Relaxed crystal structures

Mg4NiO5 (P-3m1), relaxed in r2SCAN+U:
{"group": "P-3m1", "cell": {"a": 2.973, "c": 72.758}, "sites": [["Ni", "2d", "1/3", "2/3", 0.0167], ["Ni", "2c", 0, 0, 0.05], ["Ni", "2d", "1/3", "2/3", 0.9167], ["Mg", "2d", "1/3", "2/3", 0.1163], ["Mg", "2c", 0, 0, 0.1497], ["Mg", "2d", "1/3", "2/3", 0.817], ["Mg", "2d", "1/3", "2/3", 0.2164], ["Mg", "2c", 0, 0, 0.2498], ["Mg", "2d", "1/3", "2/3", 0.7169], ["Mg", "2d", "1/3", "2/3", 0.3165], ["Mg", "2c", 0, 0, 0.3499], ["Mg", "2d", "1/3", "2/3", 0.6168], ["Mg", "2d", "1/3", "2/3", 0.4166], ["Mg", "2c", 0, 0, 0.45], ["Mg", "2d", "1/3", "2/3", 0.5167], ["O", "1a", 0, 0, 0], ["O", "2d", "1/3", "2/3", 0.9667], ["O", "2d", "1/3", "2/3", 0.0666], ["O", "2c", 0, 0, 0.1], ["O", "2d", "1/3", "2/3", 0.867], ["O", "2d", "1/3", "2/3", 0.1664], ["O", "2c", 0, 0, 0.1997], ["O", "2d", "1/3", "2/3", 0.7669], ["O", "2d", "1/3", "2/3", 0.2665], ["O", "2c", 0, 0, 0.2998], ["O", "2d", "1/3", "2/3", 0.6668], ["O", "2d", "1/3", "2/3", 0.3665], ["O", "2c", 0, 0, 0.3999], ["O", "2d", "1/3", "2/3", 0.5667], ["O", "2d", "1/3", "2/3", 0.4666], ["O", "1b", 0, 0, 0.5]]}

Mg4NiO5 (I4/mmm), relaxed in r2SCAN+U:
{"group": "I4/mmm", "cell": {"a": 2.973, "c": 63}, "sites": [["Ni", "2a", 0, 0, 0], ["Ni", "4e", 0, 0, 0.4668], ["Mg", "4e", 0, 0, 0.0662], ["Mg", "4e", 0, 0, 0.1332], ["Mg", "4e", 0, 0, 0.1999], ["Mg", "4e", 0, 0, 0.2667], ["Mg", "4e", 0, 0, 0.3334], ["Mg", "4e", 0, 0, 0.4001], ["O", "4e", 0, 0, 0.0332], ["O", "4e", 0, 0, 0.0998], ["O", "4e", 0, 0, 0.1666], ["O", "4e", 0, 0, 0.2333], ["O", "4e", 0, 0, 0.3001], ["O", "4e", 0, 0, 0.3668], ["O", "4e", 0, 0, 0.4334], ["O", "2b", 0, 0, 0.5]]}

Mg4NiO5 (P-3m1), relaxed in r2SCAN+U:
{"group": "P-3m1", "cell": {"a": 2.973, "c": 36.354}, "sites": [["Ni", "1a", 0, 0, 0], ["Ni", "2d", "1/3", "2/3", 0.9333], ["Mg", "2d", "1/3", "2/3", 0.1327], ["Mg", "2c", 0, 0, 0.1995], ["Mg", "2d", "1/3", "2/3", 0.7337], ["Mg", "2d", "1/3", "2/3", 0.3331], ["Mg", "2c", 0, 0, 0.3998], ["Mg", "2d", "1/3", "2/3", 0.5334], ["O", "2d", "1/3", "2/3", 0.0333], ["O", "2c", 0, 0, 0.1001], ["O", "2d", "1/3", "2/3", 0.8338], ["O", "2d", "1/3", "2/3", 0.2329], ["O", "2c", 0, 0, 0.2997], ["O", "2d", "1/3", "2/3", 0.6335], ["O", "2d", "1/3", "2/3", 0.4332], ["O", "1b", 0, 0, 0.5]]}

Mg4NiO5 (R-3m), relaxed in r2SCAN+U:
{"group": "R-3m", "cell": {"a": 2.96, "c": 110.306}, "sites": [["Ni", "3a", 0, 0, 0], ["Ni", "6c", 0, 0, 0.0227], ["Mg", "6c", 0, 0, 0.0455], ["Mg", "6c", 0, 0, 0.4008], ["Mg", "6c", 0, 0, 0.2438], ["Mg", "6c", 0, 0, 0.1116], ["Mg", "6c", 0, 0, 0.4669], ["Mg", "6c", 0, 0, 0.1777], ["O", "6c", 0, 0, 0.322], ["O", "6c", 0, 0, 0.3675], ["O", "6c", 0, 0, 0.2769], ["O", "6c", 0, 0, 0.0785], ["O", "6c", 0, 0, 0.4339], ["O", "6c", 0, 0, 0.2107], ["O", "6c", 0, 0, 0.1446], ["O", "3b", 0, 0, 0.5]]}
